Relaxed structures from a DFT study of Mn on Ru's site at the prismatic ⟨a⟩ edge dislocation in Ru (P63/mmc)

They can include metastable forms and reference structures, such as a clean host or a free molecule. Learned potentials proposed many of the starting structures, and made any amorphous part.

The defect in the dipole's cell (MnRu647, net moment 0.3 μB), relaxed in PBEsol with the first 430 atoms held:
648
Lattice="36.5623 0 0 1.2785 27.9945 0 0 0 8.4954" pbc="T T T"
Ru 24.765 1.202 0.001
Ru 27.54 1.221 0.001
Ru 21.99 1.262 0.001
Ru 30.333 1.317 0.001
Ru 19.19 1.385 0.001
Ru 33.139 1.44 0.001
Ru 16.396 1.511 0.001
Ru 13.59 1.647 0.001
Ru 35.95 1.571 0.001
Ru 10.767 1.772 0.001
Ru 26.142 3.534 0.001
Ru 20.654 3.629 0.001
Ru 23.401 3.554 0.001
Ru 28.887 3.576 0.001
Ru 17.89 3.741 0.001
Ru 31.65 3.666 0.001
Ru 34.426 3.784 0.001
Ru 0.657 3.914 0.001
Ru 15.121 3.865 0.001
Ru 12.313 3.998 0.001
Ru 3.474 4.056 0.001
Ru 9.509 4.143 0.001
Ru 6.395 4.243 0.001
Ru 22.066 5.915 0.001
Ru 24.777 5.869 0.001
Ru 27.488 5.876 0.001
Ru 30.207 5.932 0.001
Ru 19.352 6 0.001
Ru 32.933 6.026 0.001
Ru 16.627 6.112 0.001
Ru 35.669 6.143 0.001
Ru 13.882 6.231 0.001
Ru 1.887 6.271 0.001
Ru 4.671 6.44 0
Ru 8.126 6.424 0.002
Ru 11.076 6.373 0.001
Ru 23.445 8.224 0.001
Ru 26.122 8.202 0.002
Ru 28.802 8.229 0.001
Ru 20.774 8.295 0.001
Ru 31.477 8.304 0.001
Ru 18.115 8.397 0.001
Ru 34.137 8.417 0.001
Ru 15.479 8.521 0.001
Ru 36.764 8.554 0.001
Ru 2.775 8.739 0.001
Ru 12.884 8.674 0.001
Ru 5.314 8.927 0
Ru 10.343 8.872 0.001
Ru 7.816 8.973 0
Ru 24.787 10.545 0.002
Ru 27.44 10.544 0.001
Ru 22.142 10.601 0.001
Ru 30.089 10.6 0.002
Ru 19.509 10.702 0.001
Ru 32.725 10.705 0.001
Ru 16.89 10.828 0.001
Ru 35.343 10.842 0.001
Ru 1.378 11.002 0.001
Ru 14.286 10.968 0.001
Ru 11.699 11.111 0
Ru 23.478 12.915 0.002
Ru 26.106 12.871 0.002
Ru 28.738 12.902 0.002
Ru 20.863 13.015 0.002
Ru 31.356 13.002 0.001
Ru 18.256 13.143 0.001
Ru 33.964 13.14 0.001
Ru 15.657 13.281 0.001
Ru 24.801 15.219 0.002
Ru 27.408 15.195 0.002
Ru 22.201 15.318 0.001
Ru 30.01 15.296 0.002
Ru 32.605 15.429 0.001
Ru 19.609 15.453 0.001
Ru 17.01 15.596 0.001
Ru 26.113 17.502 0.002
Ru 23.556 17.621 0.002
Ru 28.656 17.57 0.002
Ru 31.23 17.734 0.002
Ru 20.979 17.776 0.001
Ru 18.384 17.911 0.001
Ru 24.909 19.923 0.001
Ru 22.401 20.035 0.002
Ru 27.337 19.977 0.003
Ru 29.827 19.96 0.001
Ru 19.825 20.2 0.001
Ru 32.367 20.16 0.001
Ru 17.189 20.329 0.001
Ru 24.338 22.386 0.001
Ru 27.632 22.355 0.001
Ru 30.596 22.431 0.001
Ru 21.509 22.469 0.001
Ru 18.721 22.591 0.001
Ru 26.011 24.479 0.002
Ru 28.972 24.601 0.001
Ru 23.066 24.681 0.001
Ru 20.261 24.809 0.001
Ru 31.834 24.757 0.001
Ru 17.467 24.945 0.001
Ru 24.633 26.893 0.001
Ru 27.444 26.863 0.001
Ru 21.782 27.03 0.001
Ru 30.282 26.962 0.001
Ru 33.114 27.098 0.001
Ru 18.981 27.157 0.001
Ru 16.175 27.292 0.001
Ru 26.152 0.435 2.125
Ru 23.372 0.461 2.125
Ru 28.958 0.516 2.125
Ru 20.559 0.578 2.125
Ru 31.766 0.639 2.125
Ru 17.763 0.703 2.125
Ru 14.957 0.839 2.125
Ru 34.579 0.771 2.125
Ru 12.157 0.965 2.125
Ru 22.014 2.82 2.125
Ru 24.768 2.768 2.125
Ru 27.522 2.782 2.125
Ru 19.245 2.928 2.125
Ru 30.288 2.863 2.125
Ru 16.472 3.05 2.125
Ru 33.07 2.978 2.125
Ru 35.86 3.106 2.125
Ru 2.108 3.243 2.125
Ru 13.678 3.187 2.125
Ru 10.872 3.315 2.124
Ru 4.968 3.399 2.125
Ru 7.934 3.515 2.124
Ru 23.413 5.112 2.125
Ru 26.134 5.093 2.125
Ru 28.861 5.13 2.125
Ru 20.689 5.183 2.125
Ru 31.595 5.213 2.125
Ru 17.957 5.288 2.125
Ru 34.339 5.323 2.125
Ru 0.541 5.446 2.125
Ru 15.217 5.404 2.125
Ru 12.43 5.527 2.125
Ru 3.346 5.568 2.125
Ru 6.318 5.638 2.125
Ru 9.603 5.611 2.124
Ru 24.779 7.427 2.125
Ru 27.469 7.432 2.125
Ru 22.092 7.472 2.125
Ru 30.161 7.484 2.125
Ru 19.414 7.556 2.125
Ru 32.845 7.577 2.125
Ru 16.748 7.666 2.125
Ru 35.508 7.695 2.125
Ru 1.57 7.84 2.125
Ru 14.112 7.795 2.125
Ru 4.108 8.04 2.125
Ru 6.596 8.019 2.122
Ru 11.534 7.96 2.124
Ru 9.025 8.075 2.125
Ru 23.453 9.779 2.125
Ru 26.115 9.755 2.125
Ru 28.778 9.782 2.125
Ru 20.803 9.855 2.125
Ru 31.433 9.858 2.125
Ru 18.169 9.961 2.125
Ru 34.069 9.974 2.125
Ru 15.552 10.085 2.125
Ru 36.681 10.11 2.125
Ru 12.957 10.219 2.124
Ru 2.706 10.267 2.124
Ru 10.38 10.374 2.124
Ru 24.786 12.099 2.125
Ru 27.429 12.095 2.126
Ru 22.152 12.162 2.125
Ru 30.068 12.155 2.125
Ru 19.533 12.269 2.125
Ru 32.691 12.267 2.125
Ru 16.926 12.399 2.125
Ru 35.298 12.409 2.125
Ru 14.328 12.541 2.125
Ru 26.103 14.41 2.126
Ru 28.726 14.444 2.126
Ru 23.483 14.462 2.125
Ru 20.877 14.573 2.125
Ru 31.336 14.554 2.125
Ru 18.28 14.714 2.125
Ru 33.936 14.703 2.125
Ru 15.679 14.852 2.125
Ru 27.396 16.73 2.126
Ru 24.816 16.764 2.125
Ru 29.973 16.85 2.126
Ru 22.238 16.884 2.125
Ru 19.65 17.027 2.125
Ru 32.559 16.998 2.125
Ru 17.046 17.167 2.125
Ru 26.119 19.024 2.126
Ru 23.592 19.123 2.125
Ru 28.622 19.073 2.126
Ru 21.052 19.321 2.125
Ru 31.161 19.262 2.125
Ru 18.457 19.474 2.125
Ru 22.864 21.622 2.125
Ru 25.816 21.575 2.124
Ru 29.276 21.558 2.126
Ru 32.054 21.729 2.125
Ru 20.056 21.765 2.125
Ru 17.312 21.883 2.125
Ru 27.551 23.753 2.124
Ru 24.431 23.853 2.125
Ru 30.466 23.945 2.125
Ru 21.627 23.997 2.125
Ru 18.818 24.131 2.125
Ru 26.044 26.086 2.125
Ru 23.173 26.223 2.125
Ru 28.871 26.155 2.125
Ru 20.35 26.348 2.125
Ru 31.738 26.294 2.125
Ru 17.544 26.485 2.125
Ru 24.765 1.202 4.249
Ru 27.54 1.221 4.249
Ru 21.99 1.262 4.249
Ru 30.333 1.317 4.249
Ru 19.19 1.385 4.249
Ru 33.139 1.44 4.249
Ru 16.396 1.511 4.249
Ru 13.59 1.647 4.249
Ru 35.95 1.571 4.249
Ru 10.767 1.772 4.249
Ru 26.142 3.534 4.249
Ru 20.654 3.629 4.249
Ru 23.401 3.554 4.249
Ru 28.887 3.576 4.249
Ru 17.89 3.741 4.249
Ru 31.65 3.666 4.249
Ru 34.426 3.784 4.249
Ru 0.657 3.914 4.249
Ru 15.121 3.864 4.249
Ru 12.313 3.998 4.249
Ru 3.474 4.056 4.248
Ru 9.509 4.143 4.249
Ru 6.395 4.243 4.249
Ru 22.066 5.915 4.249
Ru 24.777 5.869 4.249
Ru 27.488 5.876 4.249
Ru 30.207 5.932 4.249
Ru 19.352 6 4.249
Ru 32.933 6.026 4.249
Ru 16.627 6.112 4.249
Ru 35.669 6.143 4.249
Ru 13.882 6.231 4.248
Ru 1.887 6.271 4.248
Ru 4.671 6.439 4.248
Ru 8.126 6.424 4.25
Ru 11.076 6.373 4.249
Ru 23.445 8.224 4.249
Ru 26.122 8.202 4.249
Ru 28.802 8.229 4.249
Ru 20.774 8.295 4.249
Ru 31.477 8.304 4.249
Ru 18.115 8.397 4.249
Ru 34.137 8.417 4.249
Ru 15.479 8.521 4.249
Ru 36.764 8.554 4.249
Ru 2.775 8.739 4.248
Ru 12.884 8.674 4.248
Ru 5.314 8.927 4.248
Ru 10.343 8.872 4.249
Ru 7.816 8.973 4.247
Ru 24.787 10.545 4.249
Ru 27.44 10.544 4.249
Ru 22.142 10.601 4.249
Ru 30.089 10.6 4.249
Ru 19.509 10.702 4.249
Ru 32.725 10.705 4.249
Ru 16.89 10.828 4.249
Ru 35.343 10.842 4.249
Ru 1.378 11.002 4.248
Ru 14.286 10.968 4.249
Ru 11.699 11.111 4.248
Ru 23.478 12.915 4.249
Ru 26.106 12.871 4.249
Ru 28.738 12.902 4.249
Ru 20.863 13.015 4.249
Ru 31.356 13.002 4.249
Ru 18.256 13.143 4.249
Ru 33.964 13.14 4.249
Ru 15.657 13.281 4.249
Ru 24.801 15.219 4.25
Ru 27.408 15.195 4.249
Ru 22.201 15.318 4.249
Ru 30.01 15.296 4.249
Ru 32.605 15.429 4.249
Ru 19.609 15.453 4.249
Ru 17.01 15.596 4.249
Ru 26.113 17.502 4.25
Ru 23.556 17.621 4.249
Ru 28.656 17.57 4.25
Ru 31.23 17.734 4.249
Ru 20.979 17.776 4.249
Ru 18.384 17.911 4.249
Ru 24.909 19.923 4.249
Ru 22.401 20.035 4.249
Ru 29.827 19.96 4.249
Ru 19.825 20.2 4.249
Ru 32.367 20.16 4.249
Ru 17.189 20.329 4.249
Ru 24.338 22.386 4.249
Ru 27.632 22.355 4.248
Ru 30.596 22.431 4.249
Ru 21.509 22.469 4.249
Ru 18.721 22.591 4.249
Ru 26.011 24.479 4.25
Ru 28.972 24.601 4.249
Ru 23.066 24.681 4.249
Ru 20.261 24.809 4.249
Ru 31.834 24.757 4.249
Ru 17.467 24.945 4.249
Ru 24.633 26.893 4.249
Ru 27.444 26.863 4.249
Ru 21.782 27.03 4.249
Ru 30.282 26.962 4.249
Ru 33.114 27.098 4.249
Ru 18.981 27.157 4.249
Ru 16.175 27.292 4.249
Ru 27.337 19.977 4.251
Ru 26.152 0.435 6.373
Ru 23.372 0.461 6.373
Ru 28.958 0.516 6.373
Ru 20.559 0.578 6.373
Ru 31.766 0.639 6.373
Ru 17.763 0.703 6.373
Ru 14.957 0.839 6.372
Ru 34.579 0.771 6.373
Ru 12.157 0.965 6.373
Ru 22.014 2.82 6.373
Ru 24.768 2.768 6.373
Ru 27.522 2.782 6.373
Ru 19.245 2.928 6.373
Ru 30.288 2.863 6.373
Ru 16.472 3.05 6.373
Ru 33.07 2.978 6.373
Ru 35.86 3.106 6.372
Ru 2.108 3.243 6.372
Ru 13.678 3.187 6.373
Ru 10.872 3.315 6.372
Ru 4.968 3.399 6.372
Ru 7.934 3.515 6.372
Ru 23.413 5.112 6.373
Ru 26.134 5.093 6.373
Ru 28.861 5.13 6.373
Ru 20.689 5.183 6.373
Ru 31.595 5.213 6.373
Ru 17.957 5.288 6.373
Ru 34.339 5.323 6.372
Ru 0.541 5.446 6.372
Ru 15.217 5.404 6.373
Ru 12.43 5.527 6.373
Ru 3.346 5.568 6.373
Ru 6.318 5.638 6.373
Ru 9.602 5.611 6.372
Ru 24.779 7.427 6.373
Ru 27.469 7.432 6.373
Ru 22.092 7.472 6.373
Ru 30.161 7.484 6.373
Ru 19.414 7.556 6.373
Ru 32.845 7.577 6.372
Ru 16.748 7.666 6.373
Ru 35.508 7.695 6.373
Ru 1.57 7.84 6.373
Ru 14.112 7.795 6.372
Ru 4.108 8.04 6.372
Ru 6.596 8.019 6.37
Ru 11.534 7.96 6.372
Ru 9.025 8.075 6.372
Ru 23.453 9.779 6.373
Ru 26.115 9.755 6.373
Ru 28.778 9.782 6.373
Ru 20.803 9.855 6.373
Ru 31.433 9.858 6.373
Ru 18.169 9.961 6.373
Ru 34.069 9.974 6.373
Ru 15.552 10.085 6.372
Ru 36.681 10.11 6.372
Ru 12.957 10.219 6.372
Ru 2.706 10.267 6.372
Ru 10.38 10.374 6.372
Ru 24.786 12.099 6.373
Ru 27.429 12.095 6.373
Ru 22.152 12.162 6.373
Ru 30.068 12.155 6.373
Ru 19.533 12.269 6.373
Ru 32.691 12.267 6.373
Ru 16.926 12.399 6.372
Ru 35.298 12.409 6.372
Ru 14.328 12.541 6.372
Ru 26.103 14.41 6.373
Ru 28.726 14.444 6.373
Ru 23.483 14.462 6.373
Ru 20.877 14.573 6.373
Ru 31.336 14.554 6.373
Ru 18.28 14.714 6.372
Ru 33.936 14.703 6.373
Ru 15.679 14.852 6.372
Ru 27.396 16.73 6.373
Ru 24.816 16.764 6.373
Ru 29.973 16.85 6.373
Ru 22.238 16.884 6.373
Ru 19.65 17.027 6.373
Ru 32.559 16.998 6.373
Ru 17.046 17.167 6.372
Ru 26.119 19.024 6.374
Ru 23.592 19.123 6.373
Ru 28.622 19.073 6.373
Ru 21.052 19.321 6.373
Ru 31.161 19.262 6.373
Ru 18.457 19.474 6.373
Ru 22.864 21.622 6.372
Ru 25.816 21.575 6.371
Ru 29.276 21.558 6.373
Ru 32.054 21.729 6.372
Ru 20.056 21.765 6.373
Ru 17.312 21.883 6.372
Ru 27.551 23.753 6.372
Ru 24.431 23.853 6.372
Ru 30.466 23.945 6.373
Ru 21.627 23.997 6.372
Ru 18.818 24.131 6.372
Ru 26.044 26.086 6.373
Ru 23.173 26.223 6.373
Ru 28.871 26.155 6.373
Ru 20.35 26.348 6.372
Ru 31.738 26.294 6.373
Ru 17.544 26.485 6.372
Ru 2.204 1.705 0.001
Ru 5.069 1.843 0.001
Ru 7.897 1.908 0.001
Ru 3.964 11.15 0
Ru 9.12 11.232 0
Ru 6.54 11.269 0
Ru 36.563 13.297 0.001
Ru 2.601 13.448 0.001
Ru 13.059 13.423 0.001
Ru 10.453 13.536 0.001
Ru 5.211 13.556 0
Ru 7.834 13.589 0
Ru 35.201 15.591 0.001
Ru 1.247 15.733 0.001
Ru 14.403 15.726 0.001
Ru 3.87 15.846 0.001
Ru 11.783 15.835 0.001
Ru 6.507 15.905 0
Ru 9.15 15.9 0.001
Ru 33.818 17.89 0.001
Ru 15.767 18.034 0.001
Ru 36.431 18.026 0.001
Ru 2.507 18.142 0.001
Ru 13.132 18.142 0.001
Ru 5.161 18.223 0
Ru 7.82 18.249 0.001
Ru 10.481 18.218 0.001
Ru 34.993 20.304 0.001
Ru 1.095 20.422 0.001
Ru 14.522 20.439 0.001
Ru 3.784 20.513 0
Ru 11.842 20.523 0.001
Ru 6.468 20.565 0
Ru 9.151 20.569 0
Ru 33.399 22.553 0.001
Ru 15.981 22.707 0.001
Ru 36.164 22.676 0.001
Ru 2.345 22.784 0.001
Ru 13.248 22.812 0.001
Ru 5.083 22.862 0.001
Ru 7.799 22.897 0
Ru 10.523 22.882 0.001
Ru 34.643 24.893 0.001
Ru 37.433 25.02 0.001
Ru 3.653 25.132 0.001
Ru 14.693 25.066 0.001
Ru 6.417 25.211 0.001
Ru 9.168 25.225 0.001
Ru 11.923 25.174 0.001
Ru 35.924 27.228 0.001
Ru 2.176 27.358 0.001
Ru 13.379 27.417 0.001
Ru 4.982 27.481 0.001
Ru 10.566 27.532 0.001
Ru 7.786 27.56 0.001
Ru 0.828 0.901 2.125
Ru 3.659 1.035 2.125
Ru 6.496 1.133 2.125
Ru 9.307 1.101 2.125
Ru 5.28 10.43 2.124
Ru 7.823 10.496 2.124
Ru 1.332 12.572 2.125
Ru 3.927 12.705 2.124
Ru 11.735 12.679 2.124
Ru 6.529 12.804 2.124
Ru 9.135 12.778 2.124
Ru 36.535 14.86 2.125
Ru 2.581 14.999 2.124
Ru 13.072 14.981 2.124
Ru 5.199 15.098 2.124
Ru 7.83 15.128 2.124
Ru 10.456 15.083 2.124
Ru 35.157 17.158 2.125
Ru 1.213 17.296 2.124
Ru 14.427 17.294 2.125
Ru 3.85 17.402 2.126
Ru 11.793 17.396 2.124
Ru 6.497 17.457 2.124
Ru 9.147 17.455 2.126
Ru 33.736 19.446 2.125
Ru 15.821 19.598 2.125
Ru 36.365 19.583 2.125
Ru 2.466 19.695 2.126
Ru 13.16 19.701 2.125
Ru 5.154 19.78 2.145
Ru 7.797 19.806 2.144
Ru 10.487 19.772 2.126
Ru 34.834 21.856 2.125
Ru 1.008 21.972 2.125
Ru 14.585 21.995 2.124
Ru 3.734 22.064 2.124
Ru 6.45 22.098 2.144
Ru 9.158 22.125 2.124
Ru 11.87 22.08 2.124
Ru 33.284 24.085 2.125
Ru 36.077 24.215 2.125
Ru 2.291 24.331 2.125
Ru 16.048 24.254 2.125
Ru 5.054 24.417 2.126
Ru 10.536 24.441 2.124
Ru 13.284 24.366 2.125
Ru 7.794 24.458 2.126
Ru 34.553 26.428 2.125
Ru 14.748 26.61 2.125
Ru 37.364 26.558 2.125
Ru 3.608 26.678 2.125
Ru 11.948 26.732 2.125
Ru 6.399 26.774 2.124
Ru 9.172 26.791 2.125
Ru 2.204 1.705 4.249
Ru 5.069 1.843 4.248
Ru 7.897 1.908 4.248
Ru 3.964 11.151 4.248
Ru 9.12 11.233 4.248
Ru 6.54 11.269 4.248
Ru 36.563 13.297 4.248
Ru 2.601 13.449 4.248
Ru 13.059 13.423 4.248
Ru 10.452 13.537 4.248
Ru 5.211 13.556 4.248
Ru 7.834 13.589 4.248
Ru 35.201 15.591 4.249
Ru 1.247 15.734 4.248
Ru 14.403 15.726 4.248
Ru 3.871 15.848 4.248
Ru 11.783 15.835 4.248
Ru 6.507 15.906 4.248
Ru 9.148 15.902 4.248
Ru 33.818 17.889 4.249
Ru 15.767 18.034 4.249
Ru 36.432 18.026 4.249
Ru 2.506 18.141 4.248
Ru 13.131 18.141 4.248
Ru 5.172 18.234 4.248
Ru 10.481 18.218 4.248
Ru 7.809 18.26 4.248
Ru 34.995 20.304 4.249
Ru 1.098 20.423 4.249
Ru 14.521 20.439 4.248
Ru 3.799 20.517 4.248
Ru 11.839 20.524 4.248
Mn 6.469 20.564 4.247
Ru 9.135 20.573 4.248
Ru 33.4 22.553 4.249
Ru 15.98 22.707 4.249
Ru 36.164 22.676 4.249
Ru 2.346 22.784 4.248
Ru 5.087 22.845 4.248
Ru 13.248 22.812 4.248
Ru 7.795 22.881 4.248
Ru 10.523 22.882 4.248
Ru 34.643 24.893 4.249
Ru 37.433 25.02 4.249
Ru 3.654 25.129 4.248
Ru 14.693 25.066 4.249
Ru 6.417 25.212 4.248
Ru 9.167 25.222 4.248
Ru 11.923 25.174 4.248
Ru 35.925 27.228 4.249
Ru 2.176 27.357 4.249
Ru 13.379 27.417 4.249
Ru 4.982 27.48 4.249
Ru 10.566 27.531 4.248
Ru 7.785 27.559 4.248
Ru 0.828 0.901 6.372
Ru 3.659 1.035 6.372
Ru 6.496 1.133 6.372
Ru 9.307 1.101 6.372
Ru 5.28 10.43 6.371
Ru 7.823 10.496 6.371
Ru 1.332 12.572 6.372
Ru 3.927 12.705 6.372
Ru 11.735 12.679 6.372
Ru 6.529 12.804 6.372
Ru 9.135 12.778 6.372
Ru 36.535 14.86 6.372
Ru 2.581 14.999 6.372
Ru 13.072 14.981 6.372
Ru 5.199 15.098 6.372
Ru 7.83 15.128 6.372
Ru 10.456 15.083 6.372
Ru 35.157 17.158 6.373
Ru 1.213 17.296 6.372
Ru 14.427 17.294 6.372
Ru 3.85 17.402 6.37
Ru 11.793 17.396 6.372
Ru 6.497 17.457 6.372
Ru 9.147 17.455 6.37
Ru 33.736 19.446 6.373
Ru 15.821 19.598 6.372
Ru 36.365 19.583 6.372
Ru 2.466 19.695 6.37
Ru 13.16 19.701 6.372
Ru 5.154 19.78 6.352
Ru 7.797 19.806 6.352
Ru 10.487 19.772 6.37
Ru 34.834 21.856 6.373
Ru 1.008 21.972 6.372
Ru 14.585 21.995 6.373
Ru 3.734 22.064 6.372
Ru 6.45 22.098 6.351
Ru 9.158 22.125 6.372
Ru 11.87 22.08 6.372
Ru 33.284 24.085 6.373
Ru 36.077 24.215 6.373
Ru 2.291 24.331 6.372
Ru 16.048 24.254 6.373
Ru 5.054 24.417 6.37
Ru 10.536 24.441 6.372
Ru 13.284 24.366 6.372
Ru 7.794 24.458 6.37
Ru 34.553 26.428 6.373
Ru 14.748 26.61 6.372
Ru 37.364 26.558 6.373
Ru 3.608 26.678 6.372
Ru 11.948 26.732 6.373
Ru 6.399 26.773 6.372
Ru 9.172 26.791 6.372

The defect in the perfect supercell (MnRu255, net moment 0.3 μB), relaxed in PBEsol with the first 38 atoms held:
256
Lattice="21.528 0 0 10.764 18.6438 0 0 0 8.4954" pbc="T T T"
Ru 10.762 1.553 0
Ru 10.762 6.214 0
Ru 9.417 8.544 0
Ru 12.108 8.544 0
Ru 16.144 10.874 0
Ru 26.908 10.874 0
Ru 20.181 13.205 0
Ru 22.872 13.205 0
Ru 21.526 15.535 0
Ru 10.766 3.108 2.124
Ru 10.766 7.769 2.124
Ru 6.729 10.1 2.124
Ru 14.802 10.1 2.124
Ru 18.839 12.43 2.124
Ru 21.53 12.43 2.124
Ru 24.221 12.43 2.124
Ru 20.184 14.761 2.124
Ru 22.875 14.761 2.124
Ru 21.53 17.091 2.124
Ru 10.762 1.553 4.248
Ru 10.762 6.214 4.248
Ru 9.417 8.544 4.248
Ru 12.108 8.544 4.248
Ru 16.144 10.874 4.248
Ru 26.908 10.874 4.248
Ru 20.181 13.205 4.248
Ru 22.872 13.205 4.248
Ru 21.526 15.535 4.248
Ru 10.766 3.108 6.372
Ru 10.766 7.769 6.372
Ru 6.729 10.1 6.372
Ru 14.802 10.1 6.372
Ru 18.839 12.43 6.372
Ru 21.53 12.43 6.372
Ru 24.221 12.43 6.372
Ru 20.184 14.761 6.372
Ru 22.875 14.761 6.372
Ru 21.53 17.091 6.372
Ru 2.667 1.556 0
Ru 5.374 1.553 0
Ru 8.068 1.552 0
Ru 13.456 1.552 0
Ru 16.15 1.553 0
Ru 18.857 1.556 -0.001
Mn 21.525 1.552 0.001
Ru 4.032 3.882 0
Ru 6.724 3.882 0
Ru 9.416 3.883 0
Ru 12.108 3.883 0
Ru 14.8 3.882 0
Ru 17.492 3.881 0
Ru 20.189 3.861 0
Ru 22.863 3.861 0.001
Ru 5.378 6.212 0
Ru 8.07 6.213 0
Ru 13.454 6.213 0
Ru 16.145 6.212 0
Ru 18.837 6.208 0
Ru 21.526 6.21 0
Ru 24.215 6.208 0
Ru 6.725 8.543 0
Ru 14.799 8.543 0
Ru 17.491 8.541 0
Ru 20.181 8.541 0
Ru 22.871 8.541 0
Ru 25.561 8.541 0
Ru 8.071 10.875 0
Ru 10.762 10.875 0
Ru 13.453 10.875 0
Ru 18.835 10.873 0
Ru 21.526 10.873 0
Ru 24.217 10.873 0
Ru 9.417 13.207 0
Ru 12.107 13.207 0
Ru 14.797 13.207 0
Ru 17.489 13.205 0
Ru 25.563 13.205 0
Ru 28.254 13.207 0
Ru 10.762 15.539 0
Ru 13.45 15.54 0
Ru 16.142 15.537 0
Ru 18.834 15.536 0
Ru 24.217 15.536 0
Ru 26.909 15.537 0
Ru 29.602 15.54 0
Ru 12.093 17.884 0
Ru 14.796 17.867 0
Ru 17.487 17.866 0
Ru 20.18 17.866 0
Ru 22.872 17.866 0
Ru 25.565 17.866 0
Ru 28.255 17.867 0
Ru 30.958 17.883 0
Ru 1.329 0.789 2.104
Ru 4.034 0.778 2.122
Ru 6.726 0.779 2.124
Ru 9.419 0.778 2.124
Ru 12.112 0.778 2.124
Ru 14.806 0.779 2.124
Ru 17.498 0.778 2.123
Ru 20.203 0.789 2.103
Ru 2.691 3.107 2.124
Ru 5.382 3.108 2.124
Ru 8.074 3.108 2.124
Ru 13.458 3.108 2.124
Ru 16.15 3.107 2.124
Ru 18.842 3.107 2.125
Ru 21.53 3.087 2.104
Ru 4.037 5.438 2.125
Ru 6.729 5.438 2.124
Ru 9.42 5.439 2.124
Ru 12.112 5.439 2.124
Ru 14.803 5.438 2.124
Ru 17.495 5.438 2.124
Ru 20.187 5.434 2.123
Ru 22.874 5.435 2.122
Ru 5.384 7.768 2.124
Ru 8.075 7.769 2.124
Ru 13.457 7.769 2.124
Ru 16.149 7.768 2.124
Ru 18.84 7.766 2.124
Ru 21.53 7.766 2.124
Ru 24.22 7.766 2.124
Ru 9.421 10.1 2.124
Ru 12.111 10.1 2.124
Ru 17.494 10.099 2.124
Ru 20.185 10.099 2.124
Ru 22.875 10.098 2.124
Ru 25.566 10.099 2.124
Ru 8.075 12.431 2.124
Ru 10.766 12.432 2.124
Ru 13.457 12.431 2.124
Ru 16.147 12.431 2.124
Ru 26.913 12.431 2.124
Ru 9.421 14.763 2.124
Ru 12.111 14.763 2.124
Ru 14.8 14.763 2.124
Ru 17.492 14.761 2.124
Ru 25.567 14.761 2.124
Ru 28.259 14.763 2.124
Ru 10.766 17.095 2.124
Ru 13.454 17.096 2.122
Ru 16.145 17.093 2.124
Ru 18.838 17.092 2.124
Ru 24.222 17.092 2.124
Ru 26.915 17.093 2.124
Ru 29.606 17.095 2.122
Ru 2.682 1.552 4.248
Ru 5.377 1.552 4.248
Ru 8.069 1.552 4.248
Ru 13.454 1.552 4.248
Ru 16.147 1.552 4.248
Ru 18.842 1.551 4.247
Ru 21.526 1.552 4.248
Ru 4.032 3.882 4.248
Ru 6.724 3.882 4.248
Ru 9.416 3.883 4.248
Ru 12.108 3.883 4.248
Ru 14.8 3.882 4.248
Ru 17.491 3.882 4.248
Ru 20.185 3.877 4.248
Ru 22.867 3.877 4.249
Ru 5.379 6.212 4.248
Ru 8.071 6.213 4.248
Ru 13.454 6.213 4.248
Ru 16.145 6.212 4.248
Ru 18.837 6.21 4.248
Ru 21.526 6.21 4.248
Ru 24.215 6.211 4.248
Ru 6.725 8.544 4.248
Ru 14.799 8.544 4.248
Ru 17.491 8.543 4.248
Ru 20.181 8.542 4.248
Ru 22.871 8.542 4.248
Ru 25.561 8.543 4.248
Ru 8.071 10.875 4.248
Ru 10.762 10.875 4.248
Ru 13.453 10.875 4.248
Ru 18.835 10.874 4.248
Ru 21.526 10.874 4.248
Ru 24.217 10.874 4.248
Ru 9.417 13.206 4.248
Ru 12.107 13.207 4.248
Ru 14.798 13.206 4.248
Ru 17.489 13.205 4.248
Ru 25.563 13.205 4.248
Ru 28.254 13.206 4.248
Ru 10.762 15.538 4.248
Ru 13.451 15.538 4.248
Ru 16.143 15.537 4.248
Ru 18.834 15.536 4.248
Ru 24.217 15.536 4.248
Ru 26.909 15.536 4.248
Ru 29.6 15.538 4.248
Ru 12.104 17.873 4.248
Ru 14.795 17.867 4.248
Ru 17.488 17.866 4.248
Ru 20.18 17.866 4.248
Ru 22.872 17.866 4.248
Ru 25.564 17.866 4.248
Ru 28.256 17.867 4.248
Ru 30.947 17.872 4.248
Ru 1.329 0.789 6.392
Ru 4.034 0.778 6.373
Ru 6.726 0.779 6.372
Ru 9.419 0.778 6.372
Ru 12.112 0.778 6.372
Ru 14.806 0.779 6.372
Ru 17.498 0.778 6.374
Ru 20.204 0.789 6.392
Ru 2.69 3.106 6.372
Ru 5.382 3.108 6.372
Ru 8.074 3.108 6.372
Ru 13.458 3.108 6.372
Ru 16.15 3.108 6.371
Ru 18.842 3.107 6.372
Ru 21.53 3.087 6.391
Ru 4.037 5.438 6.372
Ru 6.729 5.438 6.372
Ru 9.42 5.439 6.372
Ru 12.112 5.439 6.372
Ru 14.804 5.438 6.372
Ru 17.495 5.438 6.372
Ru 20.187 5.434 6.375
Ru 22.874 5.435 6.373
Ru 5.383 7.768 6.372
Ru 8.075 7.769 6.372
Ru 13.457 7.769 6.372
Ru 16.149 7.768 6.372
Ru 18.84 7.766 6.372
Ru 21.53 7.766 6.372
Ru 24.22 7.766 6.372
Ru 9.421 10.1 6.372
Ru 12.111 10.1 6.372
Ru 17.494 10.099 6.372
Ru 20.185 10.099 6.372
Ru 22.875 10.099 6.372
Ru 25.566 10.099 6.372
Ru 8.076 12.431 6.372
Ru 10.766 12.432 6.372
Ru 13.457 12.431 6.372
Ru 16.147 12.431 6.372
Ru 26.913 12.431 6.372
Ru 9.421 14.763 6.372
Ru 12.111 14.763 6.372
Ru 14.8 14.763 6.372
Ru 17.492 14.761 6.372
Ru 25.567 14.761 6.372
Ru 28.26 14.763 6.372
Ru 10.766 17.094 6.372
Ru 13.454 17.096 6.374
Ru 16.145 17.093 6.372
Ru 18.838 17.092 6.372
Ru 24.222 17.092 6.372
Ru 26.914 17.093 6.372
Ru 29.606 17.095 6.373
